Relaxed structures from a DFT study of S substituting for Ni at the metastable form of the coincidence interface of NiAl(110) with N-terminated wurtzite AlN(000-1)

They can include metastable forms and reference structures, such as a clean host or a free molecule. Learned potentials proposed many of the starting structures, and made any amorphous part.

A slab (Al98N44Ni53S, net moment 6.8 μB), relaxed in r2SCAN with the first 38 atoms held:
196
Lattice="0 8.0993 0 -11.4542 0 0 0 0 35.63" pbc="T T F"
N -9.821 0.411 13.834
N -4.625 1.876 13.835
N -7.736 2.589 13.781
N -10.871 3.323 13.76
N -2.55 4.084 13.802
N -5.661 4.83 13.828
N -8.753 5.549 13.825
N -0.423 6.28 13.809
N -3.589 7.029 13.772
N -6.723 7.764 13.758
N -1.492 1.144 13.863
Al -2.197 5.852 14.303
Al -3.248 0.661 14.429
Al -6.376 1.395 14.372
Al -9.485 2.189 14.405
Al -10.5 5.042 14.375
Al -5.342 6.616 14.374
Al -1.157 2.929 14.454
Al -4.289 3.638 14.496
Al -7.391 4.315 14.469
Al -8.442 7.317 14.474
Al -0.1 8.026 14.504
Ni -9.312 3.598 16.742
Ni -6.408 7.71 16.663
Ni -3.569 7.716 16.778
Al -7.868 1.613 16.922
Al -4.984 1.639 16.898
Al -2.144 1.629 16.937
Ni -6.478 3.649 16.888
Ni -0.73 3.635 16.87
Ni -3.63 3.664 16.94
Ni -9.245 7.667 16.92
Al -10.753 1.602 16.951
Al -10.72 5.675 17.004
Al -7.865 5.667 16.959
Al -5.024 5.658 16.972
Al -2.141 5.668 17.018
Ni -0.677 7.699 16.954
S -10.442 5.677 4.826
N -10.526 5.17 6.41
N -6.369 1.456 6.537
N -1.153 2.94 6.512
N -7.414 4.398 6.53
N -8.473 7.326 6.542
N -0.11 8.073 6.545
N -3.235 0.715 6.625
N -9.489 2.199 6.619
N -4.282 3.666 6.626
N -2.202 5.867 6.554
N -5.329 6.62 6.632
Al -9.828 0.381 6.936
Al -1.443 1.205 6.91
Al -7.688 2.654 6.919
Al -10.923 3.355 6.946
Al -2.477 4.115 6.92
Al -6.754 7.835 6.917
Al -4.671 1.877 6.964
Al -5.719 4.829 6.96
Al -8.693 5.585 6.986
Al -0.535 6.372 6.997
Al -3.533 7.009 6.978
N -9.831 0.423 8.89
N -1.495 1.126 8.884
N -4.6 1.881 8.9
N -7.75 2.608 8.897
N -10.847 3.377 8.873
N -2.55 4.083 8.902
N -5.645 4.821 8.899
N -8.799 5.554 8.903
N -0.433 6.283 8.916
N -3.585 7.047 8.92
N -6.7 7.748 8.895
Al -3.229 0.705 9.439
Al -6.364 1.423 9.377
Al -9.485 2.171 9.421
Al -1.162 2.9 9.37
Al -4.276 3.639 9.438
Al -7.41 4.371 9.397
Al -2.196 5.839 9.401
Al -5.328 6.582 9.43
Al -8.459 7.323 9.399
Al -0.115 8.06 9.421
Al -10.519 5.116 9.464
N -6.361 1.448 11.324
N -9.494 2.182 11.341
N -1.164 2.918 11.321
N -7.403 4.395 11.338
N -5.332 6.599 11.348
N -8.465 7.341 11.334
N -3.239 0.725 11.364
N -4.293 3.657 11.357
N -10.522 5.128 11.372
N -2.198 5.868 11.351
N -0.122 8.084 11.357
Al -6.717 7.79 11.84
Al -9.83 0.427 11.899
Al -1.492 1.172 11.911
Al -4.626 1.902 11.893
Al -7.742 2.631 11.851
Al -10.877 3.359 11.86
Al -2.542 4.098 11.871
Al -5.665 4.841 11.897
Al -8.767 5.582 11.891
Al -0.445 6.323 11.879
Al -3.584 7.057 11.852
Ni -6.434 1.634 18.95
Al -10.716 3.633 18.892
Al -7.886 3.632 18.888
Al -5.026 3.645 18.929
Al -2.144 3.646 18.926
Al -10.715 7.69 18.94
Al -7.833 7.692 18.89
Al -5.023 7.704 18.854
Al -2.168 7.701 18.913
Ni -9.284 1.59 18.952
Ni -3.597 1.637 18.979
Ni -0.718 1.614 18.979
Ni -9.267 5.665 18.991
Ni -6.449 5.653 18.997
Ni -3.609 5.677 18.972
Ni -0.697 5.671 18.975
Ni -9.291 3.639 20.93
Ni -0.7 3.643 20.936
Ni -6.438 7.694 20.929
Ni -3.597 7.698 20.935
Al -10.721 1.617 20.966
Al -7.866 1.616 20.97
Al -5.019 1.618 20.973
Al -2.149 1.619 20.974
Ni -6.451 3.643 20.96
Ni -3.587 3.646 20.966
Al -10.72 5.666 20.978
Al -7.867 5.668 20.995
Al -5.017 5.673 20.984
Al -2.148 5.672 20.971
Ni -9.279 7.692 20.964
Ni -0.711 7.695 20.961
Ni -9.293 1.614 22.991
Ni -6.447 1.631 22.989
Ni -3.591 1.62 22.987
Ni -0.697 1.611 22.98
Al -10.716 3.643 22.983
Al -7.885 3.642 22.992
Al -5.024 3.643 22.99
Al -2.129 3.644 22.968
Ni -9.294 5.677 23.012
Ni -6.446 5.656 23.008
Ni -3.59 5.665 22.988
Ni -0.698 5.676 22.982
Al -10.715 7.694 22.987
Al -7.856 7.695 23.007
Al -5.029 7.694 22.994
Al -2.155 7.693 22.982
Al -10.711 1.619 25.007
Al -7.866 1.618 25.018
Al -5.038 1.614 25.021
Al -2.145 1.612 24.962
Ni -6.477 3.644 25.03
Ni -3.573 3.642 24.974
Ni -0.683 3.64 25.008
Al -10.716 5.665 25.013
Al -7.866 5.668 25.029
Al -5.034 5.672 25.026
Al -2.144 5.674 24.964
Ni -3.616 7.695 25.026
Ni -0.67 7.694 25.009
Ni -9.284 3.644 25.072
Ni -9.285 7.69 25.06
Ni -6.459 7.692 25.095
Ni -0.724 1.616 26.946
Ni -0.726 5.67 26.95
Ni -9.296 1.61 27
Ni -3.559 1.591 26.969
Al -4.968 3.642 26.953
Al -2.15 3.642 26.973
Ni -9.299 5.675 27.006
Ni -3.557 5.694 26.97
Al -2.128 7.693 26.965
Ni -6.485 1.639 27.051
Al -10.689 3.643 27.111
Ni -6.482 5.646 27.058
Al -10.675 7.693 27.12
Al -5.083 7.692 27.132
Al -7.901 3.642 27.204
Al -7.881 7.692 27.17
Ni -6.144 3.644 28.867
Ni -3.521 3.643 28.913
Ni -0.817 3.643 28.903
Ni -3.487 7.693 28.895
Ni -0.801 7.694 28.914
Al -10.85 1.622 28.971
Al -4.934 1.602 29.035
Al -10.849 5.662 28.974
Al -4.932 5.686 29.038
Al -2.155 1.62 29.149
Al -2.155 5.666 29.151
